Relaxed structures: Pnma PrScO3(101) on Cmcm AgCuS(110)

1 cell of PrScO3(101) on 2 of AgCuS(110), with [010] along [1-10]; the film is strained by +0.5% and −3.1% in the plane and +0.9% along its normal. The learned potential PET-MAD placed the film on the substrate, for up to three pairs of terminations. DFT then relaxed up to 6 Å on each side of the interface, with the rest of the substrate held and the rest of the film rigid, and the same atoms of each slab alone.

The interface (28 Ag, 28 Cu, 60 O, 20 Pr, 28 S and 20 Sc atoms), relaxed in r2SCAN+rVV10:
184
Lattice="7.7853 0 0 0 8.1124 0 0 0 57.6" pbc="T T F"
Cu 1.035 6.071 6.897
Cu 4.927 6.071 6.897
S 2.981 6.085 7.609
S 6.873 6.085 7.609
Ag 0.075 0.081 8.395
Ag 3.968 0.081 8.395
Ag 0.077 3.973 8.398
Ag 3.969 3.973 8.398
S 1.405 2.026 8.935
S 5.298 2.026 8.935
Cu 2.826 6.08 9.893
Cu 6.718 6.08 9.893
Cu 3.361 2.025 10.148
Cu 7.254 2.025 10.148
S 0.901 6.085 11.011
S 4.794 6.085 11.011
Ag 2.067 0.04 11.654
Ag 5.96 0.04 11.654
Ag 2.072 4.019 11.657
Ag 5.964 4.019 11.657
S 3.329 2.028 12.385
S 7.221 2.028 12.385
Cu 0.922 6.084 13.255
Cu 4.814 6.084 13.255
Cu 1.398 2.028 13.535
Cu 5.291 2.028 13.535
S 2.884 6.084 14.405
S 6.777 6.084 14.405
Ag 0.166 0 15.092
Ag 4.059 0 15.092
Ag 0.166 4.056 15.092
Ag 4.059 4.056 15.092
S 1.341 2.028 15.78
S 5.233 2.028 15.78
Cu 2.826 6.084 16.65
Cu 6.719 6.084 16.65
Cu 3.303 2.028 16.929
Cu 7.196 2.028 16.929
S 0.896 6.084 17.799
S 4.789 6.084 17.799
Ag 2.071 0 18.487
Ag 5.963 0 18.487
Ag 2.071 4.056 18.487
Ag 5.963 4.056 18.487
S 3.245 2.028 19.175
S 7.138 2.028 19.175
Cu 0.839 6.084 20.045
Cu 4.731 6.084 20.045
Cu 1.315 2.028 20.324
Cu 5.208 2.028 20.324
S 2.801 6.084 21.194
S 6.694 6.084 21.194
Ag 0.083 0 21.882
Ag 3.976 0 21.882
Ag 0.083 4.056 21.882
Ag 3.976 4.056 21.882
S 1.258 2.028 22.57
S 5.15 2.028 22.57
Cu 2.744 6.084 23.44
Cu 6.636 6.084 23.44
Cu 3.22 2.028 23.719
Cu 7.113 2.028 23.719
S 0.813 6.084 24.589
S 4.706 6.084 24.589
Ag 5.476 3.785 24.836
Ag 1.743 0.156 25.1
Ag 2.238 4.23 25.472
Ag 6.228 7.841 25.742
S 7.082 2.093 25.927
S 3.084 1.99 25.958
Cu 3.851 6.519 26.561
Cu 1.095 6.281 26.841
Cu 5.128 1.901 26.978
Cu 1.217 2.376 27.208
Ag 5.34 4.479 27.5
S 7.006 6.245 28.154
S 2.679 6.932 28.323
Ag 2.589 4.407 28.468
Ag 0.238 0.31 28.695
Ag 5.076 8.005 28.778
S 4.84 2.436 29.113
Cu 7.657 4.389 29.183
S 1.004 2.502 29.453
Cu 4.854 4.639 30.015
O 4.892 6.745 30.754
O 6.64 4.439 31.067
O 3.188 4.444 31.153
Sc 2.887 6.519 31.163
Sc 6.876 6.511 31.19
Sc 3.079 2.393 31.251
Sc 6.676 2.387 31.252
O 2.765 0.436 31.642
O 7.017 0.431 31.609
O 0.994 6.326 31.682
O 4.884 2.263 32.059
Pr 4.875 0.106 33.055
Pr 4.864 4.433 33.135
O 2.41 2.735 33.173
O 7.354 2.739 33.159
O 3.349 6.234 33.197
O 6.415 6.209 33.189
Pr 0.998 0.567 33.255
Pr 0.995 4.67 33.371
O 0.988 6.8 34.662
O 3.385 0.437 34.912
O 6.377 0.435 34.906
O 4.88 3.037 34.988
Sc 2.906 2.448 35.211
Sc 6.856 2.448 35.206
Sc 2.911 6.549 35.241
Sc 6.853 6.546 35.24
O 0.987 1.822 35.509
O 2.504 4.504 35.538
O 7.263 4.502 35.541
O 4.882 6.22 35.726
Pr 4.882 0.344 36.984
Pr 4.881 4.317 37.08
O 2.499 6.912 37.243
O 7.264 6.914 37.242
O 3.369 2.165 37.254
O 6.393 2.167 37.253
Pr 0.989 4.76 37.418
Pr 0.989 0.625 37.509
O 0.99 2.801 38.685
O 3.345 4.6 38.904
O 6.418 4.601 38.904
O 4.882 7.166 38.978
Sc 2.936 2.578 39.284
Sc 6.828 2.581 39.284
Sc 2.936 6.638 39.283
Sc 6.828 6.639 39.282
O 0.988 6.111 39.588
O 2.527 0.56 39.665
O 7.237 0.562 39.665
O 4.881 2.36 39.882
Pr 4.882 4.54 41.055
Pr 4.881 0.4 41.151
O 2.499 2.995 41.313
O 7.264 2.997 41.313
O 3.369 6.361 41.324
O 6.393 6.363 41.324
Pr 0.989 0.843 41.488
Pr 0.989 4.82 41.58
O 0.99 6.996 42.755
O 3.345 0.683 42.975
O 6.418 0.684 42.975
O 4.882 3.249 43.049
Sc 2.936 2.721 43.353
Sc 6.828 2.722 43.353
Sc 2.936 6.774 43.355
Sc 6.828 6.777 43.354
O 0.988 2.194 43.658
O 2.527 4.756 43.735
O 7.237 4.757 43.736
O 4.881 6.555 43.953
Pr 4.884 0.622 45.149
Pr 4.883 4.549 45.217
O 3.317 2.403 45.411
O 6.447 2.404 45.41
O 2.514 7.209 45.392
O 7.249 7.213 45.391
Pr 0.989 4.96 45.556
Pr 0.99 0.939 45.657
O 0.99 3.02 46.932
O 3.388 4.842 47.018
O 6.383 4.843 47.011
O 4.881 7.495 47.15
Sc 2.92 6.848 47.41
Sc 6.841 6.849 47.41
Sc 2.95 2.851 47.523
Sc 6.813 2.853 47.526
O 0.988 6.256 47.71
O 2.577 0.806 47.943
O 7.189 0.806 47.944
O 4.881 2.478 48.046
Pr 4.881 0.375 49.215
Pr 4.878 4.69 49.248
O 3.429 6.543 49.399
O 6.334 6.537 49.398
O 2.64 3.399 49.546
O 7.125 3.402 49.544
Pr 0.991 1.509 49.677
Pr 0.982 5.687 49.919
O 0.983 7.71 50.75

The strained slab of Pnma PrScO3(101) alone (60 O, 20 Pr and 20 Sc atoms), relaxed in r2SCAN+rVV10:
100
Lattice="7.7853 0 0 0 8.1124 0 0 0 33.6" pbc="T T F"
O 4.883 6.805 6.931
O 2.847 4.467 7.034
O 6.918 4.467 7.034
Sc 2.916 6.503 7.125
Sc 6.85 6.504 7.125
Sc 2.999 2.509 7.271
Sc 6.768 2.509 7.271
O 2.711 0.536 7.427
O 7.055 0.536 7.426
O 4.883 2.399 7.718
O 0.991 6.546 7.675
Pr 4.883 0.198 8.91
Pr 4.884 4.521 8.97
O 2.409 2.743 9.119
O 7.358 2.743 9.119
O 3.326 6.257 9.129
O 6.441 6.257 9.129
Pr 0.991 0.524 9.166
Pr 0.991 4.747 9.203
O 0.991 6.794 10.601
O 3.386 0.462 10.799
O 6.381 0.463 10.798
O 4.883 3.083 10.823
Sc 2.906 2.482 11.144
Sc 6.861 2.482 11.144
Sc 2.92 6.569 11.175
Sc 6.847 6.569 11.175
O 0.991 1.85 11.444
O 2.525 4.527 11.49
O 7.242 4.527 11.489
O 4.884 6.257 11.672
Pr 4.884 0.368 12.907
Pr 4.883 4.341 13.003
O 3.372 2.189 13.177
O 6.395 2.191 13.176
O 2.501 6.936 13.166
O 7.266 6.938 13.165
Pr 0.991 4.784 13.341
Pr 0.991 0.649 13.432
O 0.992 2.825 14.608
O 3.347 4.624 14.827
O 6.42 4.625 14.827
O 4.884 7.19 14.901
Sc 2.938 2.603 15.207
Sc 6.83 2.605 15.207
Sc 2.938 6.662 15.206
Sc 6.83 6.663 15.205
O 0.99 6.135 15.511
O 2.529 0.584 15.588
O 7.239 0.586 15.588
O 4.883 2.384 15.805
Pr 4.884 4.564 16.978
Pr 4.883 0.425 17.074
O 2.501 3.019 17.237
O 7.266 3.021 17.236
O 3.372 6.385 17.247
O 6.395 6.387 17.247
Pr 0.991 0.867 17.411
Pr 0.991 4.844 17.503
O 0.992 7.02 18.678
O 3.347 0.708 18.898
O 6.42 0.709 18.898
O 4.884 3.273 18.972
Sc 2.938 2.745 19.276
Sc 6.83 2.746 19.276
Sc 2.938 6.798 19.278
Sc 6.83 6.801 19.277
O 0.99 2.219 19.581
O 2.529 4.78 19.658
O 7.239 4.782 19.659
O 4.883 6.579 19.876
Pr 4.886 0.646 21.072
Pr 4.885 4.574 21.14
O 3.319 2.428 21.334
O 6.449 2.428 21.333
O 2.516 7.233 21.315
O 7.251 7.237 21.314
Pr 0.991 4.985 21.479
Pr 0.992 0.963 21.58
O 0.992 3.044 22.856
O 3.389 4.866 22.941
O 6.385 4.867 22.935
O 4.883 7.519 23.073
Sc 2.922 6.872 23.333
Sc 6.843 6.874 23.333
Sc 2.952 2.875 23.446
Sc 6.815 2.878 23.449
O 0.99 6.28 23.633
O 2.579 0.83 23.866
O 7.191 0.83 23.867
O 4.883 2.502 23.969
Pr 4.883 0.399 25.138
Pr 4.88 4.714 25.171
O 3.431 6.567 25.322
O 6.336 6.562 25.321
O 2.642 3.423 25.469
O 7.127 3.426 25.467
Pr 0.993 1.533 25.6
Pr 0.984 5.711 25.842
O 0.985 7.735 26.673

The interface (28 Ag, 28 Cu, 60 O, 20 Pr, 28 S and 20 Sc atoms), relaxed in r2SCAN+rVV10:
184
Lattice="7.7853 0 0 0 8.1124 0 0 0 57.6" pbc="T T F"
Cu 1.035 6.071 7.054
Cu 4.927 6.071 7.054
S 2.981 6.085 7.766
S 6.873 6.085 7.766
Ag 0.075 0.081 8.552
Ag 3.968 0.081 8.552
Ag 0.077 3.973 8.555
Ag 3.969 3.973 8.555
S 1.405 2.026 9.092
S 5.298 2.026 9.092
Cu 2.826 6.08 10.05
Cu 6.718 6.08 10.05
Cu 3.361 2.025 10.305
Cu 7.254 2.025 10.305
S 0.901 6.085 11.168
S 4.794 6.085 11.168
Ag 2.067 0.04 11.811
Ag 5.96 0.04 11.811
Ag 2.072 4.019 11.814
Ag 5.964 4.019 11.814
S 3.329 2.028 12.543
S 7.221 2.028 12.543
Cu 0.922 6.084 13.413
Cu 4.814 6.084 13.413
Cu 1.398 2.028 13.692
Cu 5.291 2.028 13.692
S 2.884 6.084 14.562
S 6.777 6.084 14.562
Ag 0.166 0 15.249
Ag 4.059 0 15.249
Ag 0.166 4.056 15.249
Ag 4.059 4.056 15.249
S 1.341 2.028 15.937
S 5.233 2.028 15.937
Cu 2.826 6.084 16.807
Cu 6.719 6.084 16.807
Cu 3.303 2.028 17.086
Cu 7.196 2.028 17.086
S 0.896 6.084 17.956
S 4.789 6.084 17.956
Ag 2.071 0 18.644
Ag 5.963 0 18.644
Ag 2.071 4.056 18.644
Ag 5.963 4.056 18.644
S 3.245 2.028 19.332
S 7.138 2.028 19.332
Cu 0.839 6.084 20.202
Cu 4.731 6.084 20.202
Cu 1.315 2.028 20.481
Cu 5.208 2.028 20.481
S 2.801 6.084 21.351
S 6.694 6.084 21.351
Ag 0.083 0 22.039
Ag 3.976 0 22.039
Ag 0.083 4.056 22.039
Ag 3.976 4.056 22.039
S 1.258 2.028 22.727
S 5.15 2.028 22.727
Cu 2.744 6.084 23.597
Cu 6.636 6.084 23.597
Cu 3.22 2.028 23.876
Cu 7.113 2.028 23.876
S 0.813 6.084 24.746
S 4.706 6.084 24.746
Ag 2.118 4.069 25.427
Ag 5.733 0.088 25.456
Ag 2.045 8.094 25.478
S 3.317 2.013 26.095
S 7.036 2.146 26.08
Ag 5.869 4.333 26.121
Cu 3.808 6.175 26.723
Cu 1.166 5.986 27.03
Cu 1.286 2.066 27.064
Cu 5.169 1.99 27.454
Ag 7.506 0.002 27.777
S 6.833 5.755 28.102
S 2.799 6.198 28.626
Ag 4.94 7.65 28.745
Ag 1.482 3.979 28.899
Ag 4.39 4.245 28.903
S 1.18 1.466 29.231
Cu 3.305 1.641 29.528
S 5.397 2.025 29.721
Cu 6.601 5.407 30.236
O 0.627 4.679 30.848
Pr 1.056 6.906 31.705
Pr 0.799 2.624 31.912
O 2.519 0.675 32.089
O 6.117 5.614 32.055
O 7.18 0.578 32.152
O 3.251 5.765 32.17
Pr 4.775 7.6 32.234
Pr 4.631 3.668 32.332
O 4.764 1.571 33.468
O 2.429 3.297 33.572
O 7.055 3.279 33.612
O 0.843 5.987 33.832
Sc 6.689 1.221 34.066
Sc 2.83 1.251 34.081
Sc 2.792 5.396 34.13
Sc 6.697 5.351 34.08
O 4.74 4.728 34.407
O 6.207 7.349 34.511
O 3.199 7.389 34.603
O 0.868 1.079 34.662
Pr 0.85 3.17 35.866
Pr 0.858 7.195 35.965
O 6.293 1.72 36.135
O 3.215 1.754 36.134
O 2.362 5.003 36.149
O 7.114 5.01 36.116
Pr 4.751 7.714 36.346
Pr 4.759 3.543 36.425
O 4.752 5.694 37.577
O 2.395 7.495 37.796
O 7.107 7.494 37.797
O 0.859 1.947 37.871
Sc 2.805 1.42 38.174
Sc 6.698 1.419 38.175
Sc 2.805 5.475 38.176
Sc 6.698 5.472 38.176
O 4.751 0.892 38.48
O 3.214 3.456 38.557
O 6.289 3.454 38.557
O 0.858 5.253 38.774
Pr 0.859 7.434 39.947
Pr 0.858 3.294 40.043
O 2.37 1.144 40.216
O 7.132 1.142 40.216
O 3.241 5.891 40.205
O 6.261 5.889 40.206
Pr 4.752 3.737 40.381
Pr 4.751 7.714 40.472
O 4.752 1.778 41.648
O 2.395 3.578 41.867
O 7.107 3.577 41.867
O 0.859 6.143 41.941
Sc 2.805 1.558 42.247
Sc 6.698 1.555 42.247
Sc 2.805 5.616 42.245
Sc 6.698 5.614 42.246
O 4.751 5.088 42.551
O 6.289 7.65 42.628
O 3.214 7.651 42.628
O 0.858 1.337 42.845
Pr 0.859 3.517 44.018
Pr 0.858 7.49 44.114
O 3.241 1.974 44.276
O 6.261 1.972 44.276
O 2.37 5.34 44.286
O 7.132 5.338 44.287
Pr 4.751 3.797 44.543
Pr 4.752 7.932 44.451
O 4.752 5.973 45.718
O 0.857 2.28 46.003
O 2.414 7.751 45.971
O 7.09 7.75 45.971
Sc 2.772 1.682 46.319
Sc 6.728 1.681 46.318
Sc 2.788 5.708 46.282
Sc 6.714 5.707 46.281
O 4.749 1.1 46.655
O 3.245 3.7 46.65
O 6.258 3.698 46.651
O 0.858 5.487 46.836
Pr 0.859 3.673 48.315
O 3.203 5.994 48.325
O 6.3 5.994 48.325
Pr 0.859 7.554 48.285
O 2.295 1.448 48.366
O 7.202 1.442 48.364
Pr 4.752 3.923 48.528
Pr 4.754 7.747 48.498
O 4.751 1.738 49.846
O 0.857 5.729 49.757
O 2.56 3.624 50.09
O 6.941 3.624 50.089
Sc 2.856 1.649 50.232
Sc 6.645 1.648 50.231
Sc 2.786 5.761 50.347
Sc 6.715 5.759 50.347
O 2.673 7.798 50.424
O 6.825 7.795 50.424
O 4.75 5.484 50.519

The strained slab of Pnma PrScO3(101) alone (60 O, 20 Pr and 20 Sc atoms), relaxed in r2SCAN+rVV10:
100
Lattice="7.7853 0 0 0 8.1124 0 0 0 33.6" pbc="T T F"
O 0.849 4.457 6.917
Pr 0.85 6.517 7.809
Pr 0.851 2.557 8.037
O 2.472 0.616 8.154
O 7.013 0.616 8.155
O 3.275 5.625 8.311
O 6.211 5.626 8.311
Pr 4.744 3.696 8.507
Pr 4.742 7.478 8.511
O 4.743 1.563 9.616
O 2.402 3.236 9.762
O 7.083 3.236 9.761
O 0.85 5.904 10.011
Sc 2.804 1.19 10.161
Sc 6.682 1.19 10.161
Sc 2.782 5.308 10.283
Sc 6.704 5.309 10.284
O 4.743 4.658 10.567
O 3.26 7.322 10.677
O 6.228 7.322 10.679
O 0.85 1 10.775
Pr 0.85 3.1 11.996
Pr 0.85 7.161 12.122
O 3.194 1.668 12.272
O 6.292 1.668 12.273
O 2.363 4.95 12.297
O 7.123 4.949 12.297
Pr 4.743 7.668 12.49
Pr 4.743 3.463 12.585
O 4.744 5.635 13.724
O 2.387 7.435 13.943
O 7.098 7.434 13.944
O 0.85 1.887 14.018
Sc 2.796 1.36 14.321
Sc 6.689 1.359 14.322
Sc 2.796 5.415 14.323
Sc 6.69 5.412 14.323
O 4.742 0.833 14.627
O 3.205 3.396 14.704
O 6.281 3.394 14.704
O 0.85 5.193 14.921
Pr 0.851 7.374 16.094
Pr 0.85 3.234 16.19
O 2.361 1.084 16.363
O 7.123 1.082 16.363
O 3.232 5.831 16.352
O 6.253 5.829 16.353
Pr 4.743 3.677 16.527
Pr 4.743 7.654 16.619
O 4.744 1.718 17.794
O 2.387 3.518 18.014
O 7.098 3.517 18.014
O 0.85 6.083 18.088
Sc 2.796 1.498 18.394
Sc 6.69 1.496 18.394
Sc 2.796 5.556 18.392
Sc 6.689 5.555 18.393
O 4.742 5.028 18.697
O 3.205 7.591 18.775
O 6.281 7.59 18.774
O 0.85 1.277 18.992
Pr 0.851 3.457 20.165
Pr 0.85 7.43 20.261
O 3.232 1.914 20.423
O 6.253 1.912 20.423
O 2.361 5.28 20.433
O 7.123 5.278 20.434
Pr 4.743 7.872 20.598
Pr 4.743 3.737 20.69
O 4.744 5.913 21.865
O 0.849 2.22 22.15
O 2.405 7.691 22.118
O 7.081 7.691 22.117
Sc 2.779 5.649 22.429
Sc 6.706 5.647 22.428
Sc 2.764 1.622 22.466
Sc 6.719 1.621 22.465
O 4.741 1.04 22.802
O 3.236 3.64 22.797
O 6.249 3.639 22.798
O 0.849 5.427 22.983
Pr 0.851 7.494 24.432
O 2.287 1.388 24.512
O 7.194 1.382 24.511
Pr 0.851 3.613 24.462
O 3.194 5.934 24.471
O 6.292 5.934 24.472
Pr 4.746 7.687 24.645
Pr 4.743 3.863 24.674
O 0.849 5.669 25.904
O 4.742 1.678 25.993
O 2.552 3.565 26.237
O 6.933 3.564 26.236
Sc 2.847 1.589 26.379
Sc 6.637 1.588 26.378
Sc 2.778 5.701 26.494
Sc 6.707 5.699 26.494
O 2.664 7.738 26.571
O 6.817 7.735 26.571
O 4.742 5.424 26.666

The interface (28 Ag, 28 Cu, 60 O, 20 Pr, 28 S and 20 Sc atoms), relaxed in r2SCAN+rVV10:
184
Lattice="7.7853 0 0 0 8.1124 0 0 0 57.6" pbc="T T F"
Cu 1.035 6.071 6.597
Cu 4.927 6.071 6.597
S 2.981 6.085 7.309
S 6.873 6.085 7.309
Ag 0.075 0.081 8.096
Ag 3.968 0.081 8.096
Ag 0.077 3.973 8.098
Ag 3.969 3.973 8.098
S 1.405 2.026 8.636
S 5.298 2.026 8.636
Cu 2.826 6.08 9.593
Cu 6.718 6.08 9.593
Cu 3.361 2.025 9.848
Cu 7.254 2.025 9.848
S 0.901 6.085 10.711
S 4.794 6.085 10.711
Ag 2.067 0.04 11.355
Ag 5.96 0.04 11.355
Ag 2.072 4.019 11.357
Ag 5.964 4.019 11.357
S 3.329 2.028 12.086
S 7.221 2.028 12.086
Cu 0.922 6.084 12.956
Cu 4.814 6.084 12.956
Cu 1.398 2.028 13.235
Cu 5.291 2.028 13.235
S 2.884 6.084 14.105
S 6.777 6.084 14.105
Ag 0.166 0 14.793
Ag 4.059 0 14.793
Ag 0.166 4.056 14.793
Ag 4.059 4.056 14.793
S 1.341 2.028 15.481
S 5.233 2.028 15.481
Cu 2.826 6.084 16.351
Cu 6.719 6.084 16.351
Cu 3.303 2.028 16.63
Cu 7.196 2.028 16.63
S 0.896 6.084 17.5
S 4.789 6.084 17.5
Ag 2.071 0 18.188
Ag 5.963 0 18.188
Ag 2.071 4.056 18.188
Ag 5.963 4.056 18.188
S 3.245 2.028 18.876
S 7.138 2.028 18.876
Cu 0.839 6.084 19.746
Cu 4.731 6.084 19.746
Cu 1.315 2.028 20.025
Cu 5.208 2.028 20.025
S 2.801 6.084 20.895
S 6.694 6.084 20.895
Ag 0.083 0 21.583
Ag 3.976 0 21.583
Ag 0.083 4.056 21.583
Ag 3.976 4.056 21.583
S 1.258 2.028 22.27
S 5.15 2.028 22.27
Cu 2.744 6.084 23.14
Cu 6.636 6.084 23.14
Cu 3.22 2.028 23.419
Cu 7.113 2.028 23.419
S 0.813 6.084 24.289
S 4.706 6.084 24.289
Ag 1.721 0.13 24.876
Ag 5.563 0.169 24.931
Ag 2.228 4.173 24.959
S 3.114 2.001 25.64
S 6.655 2.248 25.636
Cu 3.772 6.366 26.209
Cu 0.965 2.233 26.328
Ag 5.844 4.614 26.265
Cu 1.149 6.178 26.551
Cu 4.918 2.06 27.211
Ag 3.17 4.158 27.737
Ag 5.539 7.638 27.775
Ag 0.487 0.305 28.069
S 7.257 5.931 28.075
S 2.853 6.648 28.122
S 1.12 2.783 28.52
Ag 6.604 3.564 28.907
Cu 3.549 0.478 29.053
S 4.414 2.523 29.43
Cu 5.947 1.115 29.958
O 7.377 0.136 30.611
O 2.542 0.061 30.658
Pr 1.067 6.288 30.847
Pr 1.147 1.823 31.153
O 1.137 4.126 31.817
O 3.232 5.977 32.405
O 6.834 5.983 32.359
O 5.026 0.478 32.542
Sc 3.171 7.995 32.602
Sc 6.876 8.007 32.651
Sc 3.051 4.047 32.751
Sc 7.002 4.046 32.763
O 1.12 7.724 32.912
O 2.698 2.008 33.05
O 7.353 2.011 33.046
O 5.028 3.812 33.209
Pr 5.008 5.935 34.436
Pr 5.009 1.798 34.485
O 2.61 4.393 34.683
O 7.441 4.404 34.681
O 3.444 7.691 34.718
O 6.59 7.681 34.72
Pr 1.132 2.248 34.894
Pr 1.137 6.345 34.873
O 1.126 0.299 36.163
O 3.466 2.067 36.339
O 6.57 2.068 36.332
O 5.019 4.629 36.419
Sc 3.074 0.041 36.725
Sc 6.965 0.044 36.725
Sc 3.073 4.1 36.724
Sc 6.965 4.102 36.723
O 1.126 3.574 37.029
O 2.665 6.135 37.106
O 7.375 6.137 37.106
O 5.019 7.935 37.323
Pr 5.02 2.003 38.496
Pr 5.019 5.976 38.592
O 2.637 0.458 38.755
O 7.402 0.46 38.754
O 3.507 3.824 38.765
O 6.531 3.825 38.765
Pr 1.127 6.418 38.929
Pr 1.127 2.283 39.021
O 1.128 4.459 40.196
O 3.482 6.258 40.416
O 6.556 6.26 40.416
O 5.019 0.712 40.49
Sc 3.073 0.183 40.794
Sc 6.965 0.185 40.794
Sc 3.074 4.237 40.796
Sc 6.965 4.24 40.796
O 1.126 7.769 41.099
O 2.665 2.219 41.176
O 7.375 2.22 41.177
O 5.019 4.018 41.394
Pr 5.02 6.198 42.566
Pr 5.019 2.059 42.662
O 2.637 4.654 42.825
O 7.402 4.655 42.825
O 3.507 8.019 42.836
O 6.531 8.021 42.835
Pr 1.127 2.501 43
Pr 1.127 6.478 43.092
O 1.128 0.542 44.267
O 3.482 2.342 44.487
O 6.556 2.343 44.486
O 5.019 4.907 44.561
Sc 3.074 0.32 44.866
Sc 6.965 0.323 44.866
Sc 3.073 4.379 44.865
Sc 6.965 4.38 44.864
O 1.126 3.853 45.17
O 2.665 6.414 45.247
O 7.375 6.416 45.247
O 5.019 0.059 45.394
Pr 5.021 2.123 46.755
Pr 5.021 6.304 46.764
O 2.735 0.754 46.86
O 7.304 0.755 46.86
O 3.54 4.116 46.93
O 6.498 4.12 46.929
Pr 1.129 2.44 47.149
Pr 1.128 6.582 47.083
O 1.127 4.579 48.484
O 5.019 0.638 48.59
O 3.477 6.414 48.67
O 6.562 6.414 48.673
Sc 6.913 4.385 48.849
Sc 3.126 4.385 48.85
O 1.126 8.003 48.897
Sc 2.983 0.385 49.016
Sc 7.054 0.386 49.018
O 3.023 2.435 49.2
O 7.012 2.436 49.196
O 5.017 4.348 49.982
Pr 5.02 6.67 50.623
Pr 5.019 2.045 50.693
O 3.598 0.239 50.961
O 6.432 0.243 50.962

The strained slab of Pnma PrScO3(101) alone (60 O, 20 Pr and 20 Sc atoms), relaxed in r2SCAN+rVV10:
100
Lattice="7.7853 0 0 0 8.1124 0 0 0 33.6" pbc="T T F"
O 2.56 0.06 6.649
O 7.448 0.061 6.649
Pr 1.111 6.379 6.977
Pr 1.111 1.718 7.087
O 1.111 4.06 7.62
O 3.125 5.971 8.429
O 6.883 5.971 8.429
Sc 3.158 8.026 8.588
Sc 6.85 8.027 8.588
O 5.004 0.428 8.68
Sc 2.999 4.024 8.762
Sc 7.009 4.024 8.761
O 2.655 2.001 8.995
O 7.353 2.001 8.995
O 1.111 7.78 8.983
O 5.004 3.817 9.143
Pr 5.004 5.956 10.433
Pr 5.003 1.817 10.515
O 2.573 4.334 10.678
O 7.435 4.335 10.677
O 3.405 7.657 10.738
O 6.603 7.658 10.739
Pr 1.111 2.18 10.884
Pr 1.111 6.332 10.878
O 1.111 0.27 12.193
O 3.452 2.033 12.34
O 6.555 2.034 12.34
O 5.004 4.59 12.424
Sc 3.058 0.003 12.729
Sc 6.95 0.005 12.729
Sc 3.058 4.062 12.728
Sc 6.95 4.063 12.727
O 1.111 3.535 13.033
O 2.649 6.097 13.11
O 7.359 6.098 13.11
O 5.003 7.896 13.327
Pr 5.004 1.964 14.5
Pr 5.004 5.937 14.596
O 2.621 0.419 14.759
O 7.386 0.421 14.758
O 3.492 3.785 14.77
O 6.515 3.787 14.769
Pr 1.112 6.379 14.934
Pr 1.111 2.244 15.025
O 1.112 4.42 16.201
O 3.467 6.22 16.42
O 6.541 6.221 16.42
O 5.004 0.673 16.494
Sc 3.058 0.145 16.799
Sc 6.95 0.146 16.798
Sc 3.058 4.198 16.8
Sc 6.95 4.201 16.8
O 1.111 7.731 17.104
O 2.649 2.18 17.181
O 7.359 2.182 17.181
O 5.003 3.979 17.398
Pr 5.004 6.16 18.571
Pr 5.004 2.02 18.667
O 2.621 4.615 18.829
O 7.386 4.617 18.829
O 3.492 7.981 18.84
O 6.515 7.982 18.84
Pr 1.112 2.463 19.004
Pr 1.111 6.44 19.096
O 1.112 0.504 20.271
O 3.467 2.303 20.491
O 6.541 2.304 20.491
O 5.004 4.869 20.565
Sc 3.058 0.281 20.87
Sc 6.95 0.284 20.87
Sc 3.058 4.341 20.869
Sc 6.95 4.342 20.869
O 1.111 3.814 21.174
O 2.649 6.376 21.251
O 7.359 6.377 21.252
O 5.003 0.021 21.398
Pr 5.005 2.084 22.76
Pr 5.006 6.265 22.768
O 2.719 0.716 22.865
O 7.289 0.716 22.864
O 3.525 4.077 22.934
O 6.483 4.082 22.934
Pr 1.112 6.544 23.087
Pr 1.113 2.402 23.153
O 1.112 4.54 24.488
O 5.004 0.599 24.594
O 3.462 6.375 24.674
O 6.547 6.376 24.677
Sc 3.111 4.346 24.855
Sc 6.898 4.347 24.854
O 1.11 7.964 24.901
Sc 2.968 0.347 25.02
Sc 7.039 0.347 25.022
O 3.008 2.397 25.204
O 6.996 2.397 25.201
O 5.002 4.31 25.986
Pr 5.004 6.631 26.628
Pr 5.004 2.006 26.697
O 3.583 0.201 26.965
O 6.417 0.204 26.966
